Relaxed surfaces of Rh3Al2Co3 (P4/mmm)

Miller indices refer to the conventional cell with roughly a = 2.9 Å, c = 11.6 Å. A slab's termination, or an adsorbate's site, needn't be the most stable one. Unless it was free, the lattice is the bulk crystal's, which may come from another functional.

A (110) slab (10 Al, 15 Co and 15 Rh atoms, net moment 34 μB), relaxed in r2SCAN with the first 8 atoms held:
40
Lattice="4.1625 0 0 0 11.5779 0 0 0 22.665" pbc="T T F"
Rh 0 0 11.333
Al 2.081 1.527 11.333
Rh 0 2.99 11.333
Co 2.081 4.563 11.333
Co 0 5.789 11.333
Co 2.081 7.015 11.333
Rh 0 8.588 11.333
Al 2.081 10.051 11.333
Al 2.081 1.527 7.095
Al 2.081 10.051 7.095
Rh 0 0 7.207
Co 2.081 4.454 7.228
Co 0 5.789 7.245
Co 2.081 7.124 7.228
Rh 0 2.992 7.261
Rh 0 8.586 7.261
Al 0 1.499 9.236
Co 0 4.564 9.247
Co 2.081 5.789 9.247
Co 0 7.014 9.247
Al 0 10.079 9.236
Rh 2.081 0 9.261
Rh 2.081 2.969 9.272
Rh 2.081 8.609 9.272
Rh 2.081 0 13.404
Al 0 1.499 13.429
Rh 2.081 2.969 13.393
Co 0 4.564 13.418
Co 2.081 5.789 13.418
Co 0 7.014 13.418
Rh 2.081 8.609 13.393
Al 0 10.079 13.429
Rh 0 2.992 15.404
Co 2.081 4.454 15.437
Co 0 5.789 15.42
Co 2.081 7.124 15.437
Rh 0 8.586 15.404
Rh 0 0 15.458
Al 2.081 1.527 15.57
Al 2.081 10.051 15.57

A (104) slab (10 Al, 15 Co and 15 Rh atoms, net moment 34.3 μB), relaxed in r2SCAN:
40
Lattice="2.9433 0 0 0 16.5125 0 0 0 22.9106" pbc="T T F"
Al 0 9.174 7.225
Co 0 4.926 7.273
Rh 1.472 7.087 7.343
Al 0 13.335 7.347
Co 0 0.995 7.425
Co 1.472 2.968 7.357
Rh 1.472 11.251 7.394
Rh 1.472 15.413 7.487
Co 0 2.823 9.206
Al 0 7.066 9.331
Co 1.472 0.923 9.352
Rh 1.472 4.974 9.359
Rh 1.472 9.17 9.401
Al 0 11.306 9.429
Rh 1.472 13.391 9.5
Co 0 15.539 9.526
Co 0 0.717 11.282
Rh 1.472 2.878 11.385
Al 0 4.948 11.426
Rh 1.472 7.069 11.455
Al 0 9.189 11.484
Rh 1.472 11.259 11.525
Co 1.472 15.325 11.455
Co 0 13.421 11.629
Rh 1.472 0.747 13.411
Co 0 15.11 13.384
Al 0 2.831 13.482
Rh 1.472 4.968 13.509
Al 0 7.072 13.579
Rh 1.472 9.163 13.551
Co 1.472 13.214 13.559
Co 0 11.315 13.705
Rh 1.472 15.237 15.424
Rh 1.472 2.886 15.517
Co 0 13.143 15.485
Al 0 0.803 15.563
Rh 1.472 7.05 15.567
Co 0 9.212 15.638
Co 1.472 11.17 15.554
Al 0 4.964 15.686

A (103) slab (20 Al, 30 Co and 30 Rh atoms, net moment 69.3 μB), relaxed in r2SCAN:
80
Lattice="2.9433 0 0 0 29.1217 0 0 0 26.0419" pbc="T T F"
Co 1.472 3.633 7.403
Co 0 1.757 7.673
Rh 1.472 14.11 7.818
Co 0 16.239 7.827
Al 0 12.063 7.956
Rh 1.472 28.809 7.991
Al 0 26.745 8.111
Rh 1.472 10.036 8.35
Rh 1.472 24.683 8.404
Al 0 7.961 8.473
Al 0 22.605 8.528
Rh 1.472 5.938 8.887
Rh 1.472 20.574 8.923
Co 0 18.417 8.983
Co 0 3.83 9.166
Co 1.472 1.927 9.591
Co 1.472 16.592 9.632
Co 0 14.684 9.785
Co 0 0.072 10.008
Rh 1.472 12.505 10.091
Rh 1.472 27.07 10.249
Al 0 10.41 10.344
Al 0 24.98 10.4
Rh 1.472 8.279 10.65
Rh 1.472 22.874 10.699
Al 0 6.182 10.897
Al 0 20.767 10.91
Rh 1.472 18.695 11.192
Rh 1.472 4.116 11.296
Co 0 1.975 11.513
Co 0 16.54 11.512
Co 1.472 14.645 11.738
Co 1.472 0.101 11.947
Co 0 12.81 12.181
Rh 1.472 10.681 12.411
Co 0 27.37 12.367
Rh 1.472 25.227 12.46
Al 0 8.618 12.704
Al 0 23.185 12.787
Rh 1.472 6.529 13.021
Rh 1.472 21.09 13.021
Al 0 4.439 13.338
Al 0 18.994 13.255
Rh 1.472 2.377 13.631
Rh 1.472 16.952 13.582
Co 0 14.809 13.675
Co 0 0.248 13.86
Co 1.472 12.956 14.095
Co 1.472 27.534 14.304
Co 0 11.083 14.529
Co 0 25.639 14.529
Rh 1.472 8.942 14.746
Rh 1.472 23.484 14.85
Al 0 6.876 15.145
Al 0 21.413 15.132
Rh 1.472 19.305 15.343
Rh 1.472 4.778 15.392
Al 0 17.199 15.642
Al 0 2.648 15.698
Rh 1.472 15.109 15.793
Rh 1.472 0.553 15.951
Co 0 12.986 16.034
Co 0 27.495 16.257
Co 1.472 25.587 16.41
Co 1.472 11.13 16.451
Co 0 9.227 16.876
Rh 1.472 21.606 17.119
Co 0 23.763 17.059
Rh 1.472 7.119 17.155
Al 0 19.574 17.514
Al 0 5.097 17.569
Rh 1.472 17.496 17.638
Rh 1.472 3.022 17.692
Al 0 15.434 17.931
Al 0 0.994 18.086
Rh 1.472 13.37 18.051
Co 0 25.94 18.215
Rh 1.472 28.069 18.224
Co 0 11.3 18.369
Co 1.472 9.425 18.639

A (111) slab (10 Al, 15 Co and 15 Rh atoms, net moment 34.2 μB), relaxed in r2SCAN with the first 15 atoms held:
40
Lattice="4.1625 0 0 2.0813 11.7635 0 0 0 24.3038" pbc="T T F"
Rh 4.163 11.027 10.46
Al 4.163 0.766 10.73
Rh 2.081 2.206 10.989
Co 4.163 3.755 11.267
Co 2.081 4.961 11.484
Co 4.163 6.168 11.701
Rh 2.081 7.716 11.979
Al 4.163 9.156 12.238
Rh 2.081 10.659 12.508
Al 2.081 0.398 12.778
Rh 4.163 1.838 13.037
Co 2.081 3.386 13.315
Co 4.163 4.593 13.532
Co 2.081 5.8 13.749
Rh 4.163 7.348 14.027
Co 4.163 4.531 7.377
Co 2.081 5.806 7.461
Co 4.163 6.98 7.756
Rh 2.081 8.465 7.987
Al 4.163 9.914 8.064
Rh 2.081 11.405 8.457
Al 2.081 1.153 8.603
Co 2.081 3.974 8.865
Rh 4.163 2.555 8.992
Co 4.163 5.294 9.528
Co 2.081 6.559 9.651
Rh 4.163 8.123 9.975
Al 2.081 9.574 10.188
Al 2.081 8.788 14.306
Rh 4.163 10.271 14.537
Al 2.081 11.759 14.815
Rh 2.081 1.507 15.084
Co 4.163 2.984 15.377
Co 2.081 4.235 15.525
Co 4.163 5.516 15.768
Rh 2.081 6.965 15.993
Al 4.163 8.375 16.405
Rh 2.081 9.892 16.557
Al 4.163 11.41 16.864
Rh 4.163 1.059 16.951
